Relaxed surfaces of RuIr3 (R-3m)

Miller indices refer to the conventional cell with roughly a = 2.7 Å, c = 26.4 Å. A slab's termination, or an adsorbate's site, needn't be the most stable one. Unless it was free, the lattice is the bulk crystal's, which may come from another functional.

A (0001) slab (3 Ir and 1 Ru atoms), relaxed in r2SCAN with the first 2 atoms held:
4
Lattice="2.7048 0 0 -1.3524 2.3424 0 0 0 21.0287" pbc="T T F"
Ir 0 0 5.999
Ru 0 1.562 8.14
Ir 1.352 0.781 10.297
Ir 0 0 12.51

A (0001) slab with H2O added as an adsorbate (2 H, 21 Ir, 1 O and 7 Ru atoms), relaxed in r2SCAN with the first 14 atoms held:
31
Lattice="-1.3524 7.0272 0 -6.762 2.3424 0 0 0 21.0287" pbc="T T F"
Ir 0 0 5.999
Ir -4.057 2.342 5.999
Ir -1.352 2.342 5.999
Ir -5.41 4.685 5.999
Ir -2.705 4.685 5.999
Ir -6.762 7.027 5.999
Ir -4.057 7.027 5.999
Ru -2.705 1.562 8.14
Ru -6.762 3.904 8.14
Ru -4.057 3.904 8.14
Ru -1.352 3.904 8.14
Ru -5.41 6.246 8.14
Ru -2.705 6.246 8.14
Ru -6.762 8.589 8.14
Ir -1.347 0.78 10.317
Ir -5.416 3.119 10.321
Ir -2.705 3.123 10.284
Ir -6.763 5.464 10.294
Ir -4.056 5.466 10.296
Ir -1.354 5.471 10.316
Ir -5.411 7.811 10.294
Ir -6.754 2.348 12.546
Ir -4.039 2.341 12.504
Ir -1.354 2.36 12.508
Ir -5.404 4.7 12.505
Ir -2.715 4.674 12.506
Ir -6.75 7.019 12.507
Ir -4.07 7.025 12.507
O -1.425 6.979 14.856
H -1.526 6.025 14.988
H -2.309 7.352 14.993

A (0001) slab with H2O added as an adsorbate (2 H, 21 Ir, 1 O and 7 Ru atoms), relaxed in r2SCAN with the first 14 atoms held:
31
Lattice="-1.3524 7.0272 0 -6.762 2.3424 0 0 0 21.0287" pbc="T T F"
Ir 0 0 6
Ir -4.057 2.342 6
Ir -1.352 2.342 6
Ir -5.41 4.685 6
Ir -2.705 4.685 6
Ir -6.762 7.027 6
Ir -4.057 7.027 6
Ir -1.352 0.781 8.208
Ir -5.41 3.123 8.208
Ir -2.705 3.123 8.208
Ir -6.762 5.466 8.208
Ir -4.057 5.466 8.208
Ir -1.352 5.466 8.208
Ir -5.41 7.808 8.208
Ru -2.697 1.566 10.382
Ru -6.771 3.907 10.381
Ru -4.056 3.899 10.365
Ru -1.351 3.891 10.385
Ru -5.415 6.246 10.364
Ru -2.702 6.247 10.366
Ru -6.761 8.586 10.36
Ir -4.071 2.346 12.511
Ir -1.352 2.348 12.546
Ir -5.396 4.688 12.51
Ir -2.713 4.696 12.509
Ir -6.752 7.038 12.509
Ir -4.062 7.014 12.51
Ir -8.109 9.354 12.51
O -1.361 2.266 14.912
H -0.627 1.649 15.046
H -2.16 1.734 15.039

A (0001) slab with NH3 added as an adsorbate (3 H, 21 Ir, 1 N and 7 Ru atoms), relaxed in r2SCAN with the first 14 atoms held:
32
Lattice="-1.3524 7.0272 0 -6.762 2.3424 0 0 0 21.0287" pbc="T T F"
Ir 0 0 5.999
Ir -4.057 2.342 5.999
Ir -1.352 2.342 5.999
Ir -5.41 4.685 5.999
Ir -2.705 4.685 5.999
Ir -6.762 7.027 5.999
Ir -4.057 7.027 5.999
Ru -2.705 1.562 8.14
Ru -6.762 3.904 8.14
Ru -4.057 3.904 8.14
Ru -1.352 3.904 8.14
Ru -5.41 6.246 8.14
Ru -2.705 6.246 8.14
Ru -6.762 8.589 8.14
Ir -1.344 0.782 10.324
Ir -5.413 3.115 10.324
Ir -2.705 3.123 10.288
Ir -6.763 5.462 10.295
Ir -4.054 5.466 10.295
Ir -1.357 5.473 10.324
Ir -5.412 7.811 10.295
Ir -4.036 2.336 12.509
Ir -1.357 2.364 12.509
Ir -5.406 4.703 12.508
Ir -2.721 4.67 12.509
Ir -6.748 7.015 12.508
Ir -4.075 7.021 12.508
Ir 0 0 12.588
N 0 0 14.727
H -0.86 0.424 15.059
H -5.965 2.876 15.059
H -1.289 6.07 15.059

A (0001) slab with NH3 added as an adsorbate (3 H, 21 Ir, 1 N and 7 Ru atoms), relaxed in r2SCAN with the first 14 atoms held:
32
Lattice="-1.3524 7.0272 0 -6.762 2.3424 0 0 0 21.0287" pbc="T T F"
Ir 0 0 6
Ir -4.057 2.342 6
Ir -1.352 2.342 6
Ir -5.41 4.685 6
Ir -2.705 4.685 6
Ir -6.762 7.027 6
Ir -4.057 7.027 6
Ir -1.352 0.781 8.208
Ir -5.41 3.123 8.208
Ir -2.705 3.123 8.208
Ir -6.762 5.466 8.208
Ir -4.057 5.466 8.208
Ir -1.352 5.466 8.208
Ir -5.41 7.808 8.208
Ru -2.695 1.571 10.384
Ru -6.775 3.908 10.384
Ru -4.055 3.899 10.366
Ru -1.35 3.891 10.384
Ru -5.415 6.247 10.366
Ru -2.701 6.251 10.366
Ru -6.762 8.589 10.363
Ir -4.077 2.348 12.508
Ir -5.391 4.689 12.509
Ir -2.718 4.699 12.509
Ir -6.747 7.042 12.508
Ir -4.063 7.009 12.509
Ir -8.109 9.35 12.508
Ir -1.352 2.342 12.576
N -1.352 2.342 14.759
H -0.533 1.847 15.093
H -2.191 1.88 15.093
H -1.333 3.3 15.093
